Relaxed structures from a DFT study of CpH adsorbed on Al/Ni-terminated NiAl(110)

They can include metastable forms and reference structures, such as a clean host or a free molecule. Learned potentials proposed many of the starting structures, and made any amorphous part.

A slab (Al32C5H6Ni32), relaxed in rev-vdW-DF2 with the first 32 atoms held:
75
Lattice="9.9787 0 0 -3.3262 9.408 0 0 0 22.5" pbc="T T F"
Ni 0 0 6
Al 2.495 0 6
Ni 4.989 0 6
Al 7.484 0 6
Al -0.832 2.352 6
Ni 1.663 2.352 6
Al 4.158 2.352 6
Ni 6.652 2.352 6
Ni -1.663 4.704 6
Al 0.832 4.704 6
Ni 3.326 4.704 6
Al 5.821 4.704 6
Al -2.495 7.056 6
Ni 0 7.056 6
Al 2.495 7.056 6
Ni 4.989 7.056 6
Al 0.832 1.176 8.037
Ni 3.326 1.176 8.037
Al 5.821 1.176 8.037
Ni 8.316 1.176 8.037
Ni 0 3.528 8.037
Al 2.495 3.528 8.037
Ni 4.989 3.528 8.037
Al 7.484 3.528 8.037
Al -0.832 5.88 8.037
Ni 1.663 5.88 8.037
Al 4.158 5.88 8.037
Ni 6.653 5.88 8.037
Ni -1.663 8.232 8.037
Al 0.832 8.232 8.037
Ni 3.326 8.232 8.037
Al 5.821 8.232 8.037
Al 4.159 2.347 10.034
Ni 6.668 2.334 10.025
Ni -1.643 4.697 10.023
Ni 3.334 4.712 10.013
Al 5.825 4.7 10.035
Ni 0.012 7.048 10.023
Ni 4.985 7.045 10.013
Al -2.49 7.057 10.034
Al 2.498 7.053 10.043
Al -0.825 9.403 10.046
Ni 1.674 9.399 10.023
Al 7.497 0.01 10.112
Ni 9.953 0.022 10.081
Al -0.828 2.35 10.138
Ni 1.635 2.369 10.081
Al 0.825 4.687 10.113
Ni 6.672 5.867 11.95
Ni 3.359 1.169 11.965
Ni 5.009 3.513 11.951
Al 7.472 3.538 12.038
Ni 1.713 5.917 11.984
Ni -1.646 8.204 11.965
Ni 3.307 8.172 11.983
Al 0.9 1.129 12.096
Al 5.823 1.155 12.125
Al 2.562 3.55 12.104
Al -0.812 5.885 12.126
Al 5.823 8.161 12.104
Ni 8.328 1.133 12.25
Al 4.185 5.86 12.176
Al 0.835 8.229 12.18
Ni 0.044 3.529 12.254
C 9.399 1.254 14.109
C 0.281 2.47 14.11
C 8.028 1.666 14.233
C -0.565 3.626 14.235
H 7.174 3.74 14.347
H 9.775 0.305 14.497
H 1.3 2.433 14.502
H 7.298 0.99 14.684
C 8.04 3.126 14.671
H -0.172 4.537 14.69
H 7.998 3.153 15.782

A slab (Al32C5H6Ni32), relaxed in rev-vdW-DF2 with the first 32 atoms held:
75
Lattice="9.9787 0 0 -3.3262 9.408 0 0 0 22.5" pbc="T T F"
Ni 0 0 6
Al 2.495 0 6
Ni 4.989 0 6
Al 7.484 0 6
Al -0.832 2.352 6
Ni 1.663 2.352 6
Al 4.158 2.352 6
Ni 6.652 2.352 6
Ni -1.663 4.704 6
Al 0.832 4.704 6
Ni 3.326 4.704 6
Al 5.821 4.704 6
Al -2.495 7.056 6
Ni 0 7.056 6
Al 2.495 7.056 6
Ni 4.989 7.056 6
Al 0.832 1.176 8.037
Ni 3.326 1.176 8.037
Al 5.821 1.176 8.037
Ni 8.316 1.176 8.037
Ni 0 3.528 8.037
Al 2.495 3.528 8.037
Ni 4.989 3.528 8.037
Al 7.484 3.528 8.037
Al -0.832 5.88 8.037
Ni 1.663 5.88 8.037
Al 4.158 5.88 8.037
Ni 6.653 5.88 8.037
Ni -1.663 8.232 8.037
Al 0.832 8.232 8.037
Ni 3.326 8.232 8.037
Al 5.821 8.232 8.037
Ni 0 0.001 10.03
Ni 1.665 2.356 10.033
Ni 6.651 2.353 10.029
Ni -1.662 4.706 10.024
Ni 3.326 4.705 10.042
Ni -0.004 7.059 10.024
Ni 4.986 7.052 10.035
Ni 1.662 9.407 10.025
Al 2.493 0.001 10.059
Al 7.485 0.001 10.057
Al 4.155 2.349 10.055
Al -0.832 2.352 10.057
Al 0.831 4.704 10.056
Al 5.822 4.706 10.056
Al -2.495 7.058 10.058
Al 2.494 7.057 10.055
Ni 3.326 1.177 11.983
Ni 8.317 1.175 11.984
Ni 0.003 3.528 11.978
Ni 4.996 3.521 11.968
Ni 1.666 5.881 11.97
Ni 6.654 5.882 11.981
Ni -1.663 8.232 11.985
Ni 3.327 8.228 11.977
Al 7.49 3.53 12.149
Al 0.833 1.177 12.159
Al 5.822 1.169 12.15
Al 2.498 3.527 12.192
Al -0.83 5.88 12.153
Al 4.164 5.877 12.201
Al 0.832 8.232 12.155
Al 5.821 8.233 12.157
H 5.078 3.377 14.632
H 3.016 6.909 15.121
H 1.276 4.846 15.198
C 3.301 5.861 15.21
C 2.359 4.745 15.258
C 4.57 5.378 15.306
H 5.49 5.96 15.315
C 3.052 3.582 15.385
C 4.516 3.888 15.442
H 2.633 2.579 15.462
H 4.978 3.542 16.387

A slab (Al32C5H6Ni32), relaxed in rev-vdW-DF2 with the first 32 atoms held:
75
Lattice="9.9787 0 0 -3.3262 9.408 0 0 0 22.5" pbc="T T F"
Ni 0 0 6
Al 2.495 0 6
Ni 4.989 0 6
Al 7.484 0 6
Al -0.832 2.352 6
Ni 1.663 2.352 6
Al 4.158 2.352 6
Ni 6.652 2.352 6
Ni -1.663 4.704 6
Al 0.832 4.704 6
Ni 3.326 4.704 6
Al 5.821 4.704 6
Al -2.495 7.056 6
Ni 0 7.056 6
Al 2.495 7.056 6
Ni 4.989 7.056 6
Al 0.832 1.176 8.037
Ni 3.326 1.176 8.037
Al 5.821 1.176 8.037
Ni 8.316 1.176 8.037
Ni 0 3.528 8.037
Al 2.495 3.528 8.037
Ni 4.989 3.528 8.037
Al 7.484 3.528 8.037
Al -0.832 5.88 8.037
Ni 1.663 5.88 8.037
Al 4.158 5.88 8.037
Ni 6.653 5.88 8.037
Ni -1.663 8.232 8.037
Al 0.832 8.232 8.037
Ni 3.326 8.232 8.037
Al 5.821 8.232 8.037
Al 7.474 0.007 10.047
Ni 9.968 0.016 10.027
Ni 6.649 2.35 10.012
Al 5.812 4.721 10.017
Ni 0.016 7.047 10.047
Ni 4.985 7.077 10.018
Al 7.47 7.074 10.04
Al -0.843 9.405 10.02
Ni 1.66 9.396 10.023
Al 4.157 2.344 10.052
Al -0.828 2.373 10.086
Ni 1.66 2.379 10.092
Ni -1.648 4.696 10.069
Al 0.823 4.692 10.12
Ni 3.285 4.687 10.102
Al 2.491 7.049 10.078
Ni 3.291 1.118 11.938
Ni 5.016 3.571 11.924
Ni 8.265 1.167 11.974
Ni 6.615 5.905 11.959
Ni -1.686 8.273 11.972
Ni 3.329 8.279 11.984
Al 0.788 1.186 12.114
Al 7.4 3.53 12.107
Ni 1.613 5.915 12.1
Al 4.161 5.929 12.097
Al -0.927 5.958 12.073
Al 0.821 8.258 12.146
Al 5.781 1.195 12.153
Al 2.591 3.464 12.229
Ni -0.139 3.558 12.19
Al 5.808 8.252 12.177
C 0.191 4.842 14.01
C 1.602 5.228 14.072
C 0.045 3.424 14.232
C 2.362 3.955 14.235
H -0.597 5.553 14.306
H 1.623 1.899 14.64
H -0.889 3.033 14.64
H 1.884 6.137 14.612
H 3.341 4.031 14.722
C 1.366 2.955 14.83
H 1.303 3.08 15.934

A slab (Al32C5H6Ni32), relaxed in rev-vdW-DF2 with the first 32 atoms held:
75
Lattice="9.9787 0 0 -3.3262 9.408 0 0 0 22.5" pbc="T T F"
Ni 0 0 6
Al 2.495 0 6
Ni 4.989 0 6
Al 7.484 0 6
Al -0.832 2.352 6
Ni 1.663 2.352 6
Al 4.158 2.352 6
Ni 6.652 2.352 6
Ni -1.663 4.704 6
Al 0.832 4.704 6
Ni 3.326 4.704 6
Al 5.821 4.704 6
Al -2.495 7.056 6
Ni 0 7.056 6
Al 2.495 7.056 6
Ni 4.989 7.056 6
Al 0.832 1.176 8.037
Ni 3.326 1.176 8.037
Al 5.821 1.176 8.037
Ni 8.316 1.176 8.037
Ni 0 3.528 8.037
Al 2.495 3.528 8.037
Ni 4.989 3.528 8.037
Al 7.484 3.528 8.037
Al -0.832 5.88 8.037
Ni 1.663 5.88 8.037
Al 4.158 5.88 8.037
Ni 6.653 5.88 8.037
Ni -1.663 8.232 8.037
Al 0.832 8.232 8.037
Ni 3.326 8.232 8.037
Al 5.821 8.232 8.037
Al 2.494 0.002 10.045
Al 4.156 2.349 10.049
Ni 1.659 2.367 10.013
Ni -1.648 4.708 10.017
Al 0.841 4.716 10.046
Ni 3.331 4.699 10.023
Al 5.826 4.707 10.047
Al 2.484 7.043 10.038
Ni -0.009 7.06 10.028
Ni 4.978 7.062 10.028
Ni 1.666 9.4 10.022
Al 7.501 0.025 10.12
Ni 9.969 0.009 10.059
Ni 6.654 2.33 10.087
Al 9.129 2.329 10.116
Al 7.481 7.057 10.052
Ni 3.278 8.171 11.945
Ni 3.326 1.175 11.972
Ni 4.998 3.522 11.959
Ni 0.049 3.579 11.958
Ni 1.666 5.883 11.988
Ni 6.652 5.886 11.985
Ni -1.669 8.238 11.972
Al 0.882 1.201 12.092
Al 7.499 3.566 12.082
Al 5.82 8.214 12.12
Al 5.768 1.146 12.168
Al 2.515 3.533 12.168
Al -0.832 5.892 12.169
Al 4.163 5.86 12.155
Al 0.81 8.225 12.156
Ni 8.325 1.157 12.316
C 8.467 0.45 14.341
C 8.093 1.829 14.351
H 3.708 8.133 14.425
H 8.796 2.646 14.511
H 9.489 0.152 14.589
C 6.682 1.912 14.746
H 6.118 2.844 14.808
C 3.981 9.07 14.942
C 6.197 0.667 15.01
H 5.173 0.431 15.3
H 4.267 8.778 15.975

A slab (Al32C5H6Ni32), relaxed in rev-vdW-DF2 with the first 32 atoms held:
75
Lattice="9.9787 0 0 -3.3262 9.408 0 0 0 22.5" pbc="T T F"
Ni 0 0 6
Al 2.495 0 6
Ni 4.989 0 6
Al 7.484 0 6
Al -0.832 2.352 6
Ni 1.663 2.352 6
Al 4.158 2.352 6
Ni 6.652 2.352 6
Ni -1.663 4.704 6
Al 0.832 4.704 6
Ni 3.326 4.704 6
Al 5.821 4.704 6
Al -2.495 7.056 6
Ni 0 7.056 6
Al 2.495 7.056 6
Ni 4.989 7.056 6
Al 0.832 1.176 8.037
Ni 3.326 1.176 8.037
Al 5.821 1.176 8.037
Ni 8.316 1.176 8.037
Ni 0 3.528 8.037
Al 2.495 3.528 8.037
Ni 4.989 3.528 8.037
Al 7.484 3.528 8.037
Al -0.832 5.88 8.037
Ni 1.663 5.88 8.037
Al 4.158 5.88 8.037
Ni 6.653 5.88 8.037
Ni -1.663 8.232 8.037
Al 0.832 8.232 8.037
Ni 3.326 8.232 8.037
Al 5.821 8.232 8.037
Al 2.495 0.005 10.049
Ni 1.659 2.361 10.022
Al 4.157 2.351 10.045
Ni -1.653 4.7 10.027
Al 0.841 4.718 10.038
Ni 3.334 4.701 10.028
Al 2.485 7.045 10.046
Ni -0.006 7.062 10.023
Ni 4.973 7.053 10.018
Al 7.478 7.056 10.047
Ni 1.665 9.394 10.013
Ni -0.004 0.024 10.086
Al 7.501 0.025 10.117
Ni 6.66 2.344 10.058
Al 9.129 2.329 10.12
Al 5.823 4.704 10.052
Ni 0.045 3.592 11.945
Ni 3.324 1.178 11.972
Ni 4.993 3.524 11.972
Ni 1.658 5.879 11.988
Ni 6.65 5.877 11.985
Ni -1.674 8.241 11.961
Ni 3.275 8.182 11.959
Al 5.768 1.153 12.091
Al 7.481 3.55 12.12
Al 5.804 8.198 12.084
Al 0.881 1.209 12.167
Al 2.514 3.537 12.157
Al -0.839 5.903 12.155
Al 4.156 5.87 12.169
Al 0.81 8.229 12.168
Ni 8.304 1.203 12.316
C 8.144 1.921 14.338
C 8.532 0.546 14.356
H -0.416 3.658 14.423
H 4.51 9.131 14.516
H 7.118 2.208 14.582
C -0.038 0.478 14.76
H -2.791 8.961 14.828
C -0.686 2.723 14.944
C 0.433 1.728 15.025
H 1.453 1.976 15.318
H -0.983 3.02 15.972
